Relaxed structures: P-6m2 WN(10-10) on P63/mmc Ho(10-10)

7 cells of WN(10-10) on 3 of Ho(10-10), with [1-21-6] along [1-21-3]; the film is strained by +4.7% and −0.7% in the plane and −1.1% along its normal. The learned potential PET-MAD placed the film on the substrate, for up to three pairs of terminations. DFT then relaxed up to 6 Å on each side of the interface, with the rest of the substrate held and the rest of the film rigid, and the same atoms of each slab alone.

The interface (24 Ho, 35 N and 35 W atoms), relaxed in r2SCAN+rVV10:
94
Lattice="3.5947 5.5438 0 -7.1894 5.5438 0 0 0 35.84" pbc="T T F"
Ho -1.81 4.157 6.699
Ho 1.785 4.157 6.699
Ho -1.809 9.7 6.699
Ho -0.013 1.381 7.822
Ho -3.607 6.925 7.822
Ho -0.012 6.925 7.822
Ho -3.6 4.156 9.798
Ho -0.006 4.156 9.798
Ho -3.6 9.7 9.798
Ho -5.396 6.927 10.891
Ho -1.802 6.927 10.891
Ho 1.793 6.927 10.891
Ho 1.787 4.149 13.13
Ho -5.399 4.164 13.128
Ho -1.805 4.154 13.124
Ho -0.009 6.928 13.841
Ho -0.003 1.396 13.858
Ho -3.606 6.917 13.857
Ho -3.589 4.181 16.43
Ho -0.025 4.18 16.429
Ho -3.606 9.726 16.389
Ho 1.789 6.897 16.608
Ho -1.813 7.011 16.61
Ho -5.401 6.956 16.653
N 1.009 2.625 18.477
N -3.102 3.393 18.543
N -0.522 4.991 18.538
N -4.631 5.755 18.482
N -3.608 9.734 18.596
N 2.026 6.59 18.707
N -2.052 7.336 18.707
W 1.538 4.59 19.306
W -6.699 6.163 19.34
W -4.111 7.763 19.34
W -1.564 9.336 19.307
W -1.031 3.022 19.353
W -2.589 5.36 19.355
W -0.013 6.963 19.383
N -5.406 6.962 20.943
N -2.314 2.231 21
N 0.301 3.816 20.958
N -3.926 4.562 20.961
N 2.783 5.358 21.001
N -1.314 6.145 21.001
N -2.818 8.562 21.001
W -0.256 1.829 21.705
W -1.815 4.189 21.742
W -5.943 4.995 21.732
W 0.758 5.795 21.736
W -3.372 6.55 21.707
W -0.792 8.127 21.735
W -4.875 8.927 21.732
N 1.013 2.606 23.365
N -3.095 3.398 23.365
N -0.528 4.982 23.365
N -4.636 5.774 23.365
N 2.04 6.566 23.365
N -2.068 7.358 23.365
N -3.609 9.734 23.365
W -1.04 3.003 24.176
W 1.528 4.587 24.176
W -2.58 5.379 24.176
W -6.689 6.171 24.176
W -0.013 6.963 24.176
W -4.121 7.755 24.176
W -1.553 9.338 24.176
N -2.321 2.216 25.787
N 0.246 3.8 25.787
N -3.862 4.592 25.787
N 2.814 5.384 25.787
N -1.294 6.176 25.787
N -5.402 6.968 25.787
N -2.835 8.552 25.787
W -0.253 1.826 26.627
W -1.794 4.202 26.627
W -5.902 4.994 26.627
W 0.774 5.786 26.627
W -3.334 6.578 26.627
W -0.767 8.162 26.627
W -4.875 8.954 26.627
N 1.022 2.613 28.271
N -3.086 3.405 28.271
N -0.519 4.989 28.271
N -4.627 5.781 28.271
N 2.049 6.573 28.271
N -2.059 7.365 28.271
N -3.6 9.741 28.271
W -1.033 3.007 28.941
W 1.535 4.591 28.941
W -2.574 5.383 28.941
W -6.682 6.175 28.941
W -0.006 6.967 28.941
W -4.114 7.759 28.941
W -1.546 9.343 28.941

The strained slab of P-6m2 WN(10-10) alone (35 N and 35 W atoms), relaxed in r2SCAN+rVV10:
70
Lattice="3.5947 5.5438 0 -7.1894 5.5438 0 0 0 24" pbc="T T F"
N 1 2.61 6.833
N -3.109 3.401 6.833
N -0.541 4.985 6.833
N -4.65 5.777 6.833
N 2.026 6.569 6.833
N -2.082 7.361 6.833
N -3.623 9.737 6.833
W -1.056 3.006 7.527
W 1.512 4.589 7.527
W -2.596 5.381 7.527
W -6.705 6.173 7.527
W -0.029 6.965 7.527
W -4.137 7.757 7.527
W -1.569 9.341 7.527
N -2.337 2.214 9.178
N 0.233 3.799 9.178
N -3.879 4.589 9.178
N 2.798 5.382 9.178
N -1.311 6.173 9.178
N -5.418 6.966 9.178
N -2.85 8.55 9.178
W -0.285 1.819 9.918
W -1.827 4.194 9.918
W -5.935 4.986 9.918
W 0.741 5.779 9.919
W -3.368 6.57 9.918
W -0.8 8.153 9.918
W -4.907 8.946 9.918
N 0.993 2.606 11.566
N -3.115 3.397 11.566
N -0.548 4.981 11.566
N -4.656 5.773 11.566
N 2.02 6.565 11.566
N -2.088 7.357 11.566
N -3.629 9.733 11.566
W -1.06 3.002 12.377
W 1.508 4.586 12.377
W -2.6 5.378 12.377
W -6.708 6.17 12.377
W -0.033 6.962 12.377
W -4.141 7.754 12.377
W -1.573 9.338 12.377
N -2.341 2.216 13.988
N 0.226 3.8 13.988
N -3.882 4.591 13.988
N 2.794 5.383 13.988
N -1.314 6.175 13.988
N -5.422 6.967 13.988
N -2.855 8.551 13.988
W -0.273 1.825 14.828
W -1.814 4.201 14.828
W -5.922 4.993 14.828
W 0.754 5.785 14.828
W -3.354 6.577 14.828
W -0.787 8.161 14.828
W -4.895 8.953 14.828
N 1.002 2.612 16.472
N -3.106 3.404 16.472
N -0.539 4.988 16.472
N -4.647 5.78 16.472
N 2.029 6.572 16.472
N -2.079 7.364 16.472
N -3.62 9.74 16.472
W -1.053 3.006 17.142
W 1.515 4.59 17.142
W -2.594 5.382 17.142
W -6.702 6.174 17.142
W -0.026 6.966 17.142
W -4.134 7.758 17.142
W -1.566 9.342 17.142
